Relaxed surfaces of Hf4PdCu (Cmmm)

Miller indices refer to the conventional cell with roughly a = 4.5 Å, b = 11.2 Å, c = 4.5 Å. A slab's termination, or an adsorbate's site, needn't be the most stable one. Unless it was free, the lattice is the bulk crystal's, which may come from another functional.

A (010) slab (6 Cu, 24 Hf and 6 Pd atoms), relaxed in PBEsol:
36
Lattice="6.3116 0 0 -0.0045 6.3116 0 0 0 31.7413" pbc="T T F"
Cu 3.205 0.009 7.696
Pd 6.295 0.007 7.787
Hf 1.612 1.574 9.295
Hf 4.722 1.577 9.324
Hf 1.61 4.727 9.253
Hf 4.719 4.722 9.305
Hf 0.024 3.163 11.299
Hf 3.15 3.16 11.347
Hf 0.02 6.293 11.298
Hf 3.146 6.292 11.337
Pd 4.789 1.551 13
Cu 1.541 1.557 13.098
Cu 4.776 4.745 13.082
Pd 1.53 4.762 13.164
Hf 3.173 0.011 14.84
Hf 3.169 3.145 14.796
Hf 6.297 0.011 14.866
Hf 6.294 3.143 14.86
Hf 1.592 1.591 16.882
Hf 4.717 1.588 16.945
Hf 1.589 4.722 16.875
Hf 4.713 4.723 16.901
Cu 0.033 3.177 18.644
Pd 0.04 6.283 18.577
Pd 3.098 3.183 18.741
Cu 3.105 6.3 18.659
Hf 1.55 1.57 20.442
Hf 4.736 1.574 20.394
Hf 1.55 4.753 20.443
Hf 4.736 4.753 20.405
Hf 3.167 0.012 22.436
Hf 3.164 3.157 22.417
Hf 6.274 3.16 22.446
Hf 6.276 0.007 22.488
Pd 1.591 4.727 23.955
Cu 4.681 4.725 24.045

A (010) slab (3 Cu, 12 Hf and 3 Pd atoms), relaxed in PBEsol with the first 6 atoms held:
18
Lattice="4.4646 0 0 0 4.4614 0 0 0 29.9897" pbc="T T F"
Pd 2.232 0 13.08
Cu 0 2.231 13.08
Hf 0 0 14.832
Hf 2.232 2.231 14.849
Hf 2.232 0 16.909
Hf 0 2.231 16.892
Cu 2.232 2.231 7.634
Pd 0 0 7.665
Hf 2.232 0 9.232
Hf 0 2.231 9.246
Hf 0 0 11.324
Hf 2.232 2.231 11.303
Cu 2.232 2.231 18.643
Pd 0 0 18.651
Hf 2.232 0 20.407
Hf 0 2.231 20.408
Hf 0 0 22.392
Hf 2.232 2.231 22.38

A (001) slab (3 Cu, 12 Hf and 3 Pd atoms), relaxed in PBEsol with the first 6 atoms held:
18
Lattice="4.4646 0 0 2.2323 5.5804 0 0 0 26.1534" pbc="T T F"
Cu 2.232 0 11.961
Hf 4.465 1.769 11.961
Hf 2.232 3.812 11.961
Pd 0 0 14.192
Hf 2.232 1.752 14.192
Hf 4.465 3.829 14.192
Cu 2.232 0 7.649
Hf 4.465 1.697 7.551
Hf 2.232 3.884 7.551
Pd 0 0 9.592
Hf 2.232 1.785 9.71
Hf 4.465 3.796 9.71
Hf 4.465 1.781 16.444
Hf 2.232 3.8 16.444
Cu 2.232 0 16.455
Pd 0 0 18.543
Hf 2.232 1.657 18.58
Hf 4.465 3.923 18.58

A (131) slab (5 Cu, 20 Hf and 5 Pd atoms), relaxed in PBEsol:
30
Lattice="6.3116 0 0 1.5745 7.3177 0 0 0 24.7668" pbc="T T F"
Hf 1.572 0.38 7.565
Hf 4.748 0.358 7.57
Hf 3.185 2.986 7.596
Hf 6.291 2.991 7.598
Pd 4.724 5.348 7.787
Cu 1.592 5.355 7.766
Pd 1.583 3.153 9.745
Cu 4.736 3.21 9.86
Hf 3.163 0.878 10.048
Hf 3.149 5.617 9.973
Hf 6.316 5.604 9.97
Hf 6.311 0.886 10.056
Hf 3.153 3.534 12.252
Hf 6.324 3.563 12.278
Cu 1.581 1.193 12.383
Pd 4.737 1.193 12.383
Hf 4.725 6.142 12.489
Hf 1.584 6.17 12.515
Hf 3.163 1.501 14.711
Hf 6.312 1.509 14.719
Hf 1.588 4.088 14.794
Hf 4.732 4.1 14.797
Cu 6.313 6.494 14.906
Pd 3.154 6.552 15.022
Cu 3.146 4.349 17.001
Pd 6.325 4.356 16.98
Hf 1.59 2.007 17.202
Hf 4.726 2.029 17.197
Hf 1.552 6.719 17.171
Hf 4.757 6.714 17.169
